Relaxed crystal structures

Mn2SiN3 (Cmc21), relaxed in r2SCAN:
{"group": "Cmc2_1", "cell": {"a": 9.84, "b": 5.744, "c": 4.555}, "sites": [["Mn", "8b", 0.162, 0.3424, 0.99], ["Si", "4a", 0, 0.1576, 0.5235], ["N", "8b", 0.1481, 0.3095, 0.4414], ["N", "4a", 0, 0.1278, 0.9014]]}

LaMn2N2 (P-3m1), relaxed in r2SCAN:
{"group": "P-3m1", "cell": {"a": 3.581, "c": 6.13}, "sites": [["La", "1a", 0, 0, 0], ["Mn", "2d", "1/3", "2/3", 0.6207], ["N", "2d", "1/3", "2/3", 0.2863]]}

CoMnN (P4/mmm), relaxed in r2SCAN:
{"group": "P4/mmm", "cell": {"a": 2.879, "c": 3.738}, "sites": [["Mn", "1a", 0, 0, 0], ["N", "1c", 0.5, 0.5, 0], ["Co", "1d", 0.5, 0.5, 0.5]]}

CuMnN (P4/mmm), relaxed in r2SCAN:
{"group": "P4/mmm", "cell": {"a": 2.837, "c": 3.924}, "sites": [["Mn", "1a", 0, 0, 0], ["N", "1c", 0.5, 0.5, 0], ["Cu", "1d", 0.5, 0.5, 0.5]]}

Mn3ReN4 (P-43m), relaxed in r2SCAN:
{"group": "P-43m", "cell": {"a": 4.583}, "sites": [["Re", "1a", 0, 0, 0], ["Mn", "3c", 0, 0.5, 0.5], ["N", "4e", 0.236, 0.236, 0.236]]}

Mn3MoN4 (P-43m), relaxed in r2SCAN:
{"group": "P-43m", "cell": {"a": 4.611}, "sites": [["Mo", "1a", 0, 0, 0], ["Mn", "3c", 0, 0.5, 0.5], ["N", "4e", 0.2361, 0.2361, 0.2361]]}

Mn3TaN4 (P-43m), relaxed in r2SCAN:
{"group": "P-43m", "cell": {"a": 4.616}, "sites": [["Ta", "1a", 0, 0, 0], ["Mn", "3c", 0, 0.5, 0.5], ["N", "4e", 0.2444, 0.2444, 0.2444]]}

Mn4NbN4 (P-42m), relaxed in r2SCAN:
{"group": "P-42m", "cell": {"a": 4.8, "c": 4.97}, "sites": [["Mn", "2e", 0.5, 0, 0], ["Mn", "2g", 0, 0, 0.2632], ["Nb", "1b", 0.5, 0.5, 0.5], ["N", "4n", 0.2775, 0.2775, 0.2483]]}

Mn4TiN4 (P-43m), relaxed in r2SCAN:
{"group": "P-43m", "cell": {"a": 4.716}, "sites": [["Ti", "1a", 0, 0, 0], ["Mn", "3c", 0, 0.5, 0.5], ["Mn", "1b", 0.5, 0.5, 0.5], ["N", "4e", 0.248, 0.248, 0.248]]}

Mn3FeTiN4 (Cmm2), relaxed in r2SCAN:
{"group": "Cmm2", "cell": {"a": 6.665, "b": 6.685, "c": 4.677}, "sites": [["Mn", "2a", 0, 0, 0], ["Mn", "4c", 0.25, 0.25, 0.4156], ["Fe", "2a", 0, 0, 0.5067], ["Ti", "2b", 0, 0.5, 0.9292], ["N", "4d", 0.2496, 0, 0.6976], ["N", "4e", 0, 0.2654, 0.1873]]}

Mn6MoReN8 (F-43m), relaxed in r2SCAN:
{"group": "F-43m", "cell": {"a": 9.186}, "sites": [["Mo", "4a", 0, 0, 0], ["Re", "4b", 0.5, 0.5, 0.5], ["Mn", "24g", 0.0004, 0.25, 0.25], ["N", "16e", 0.119, 0.119, 0.119], ["N", "16e", 0.6172, 0.6172, 0.6172]]}
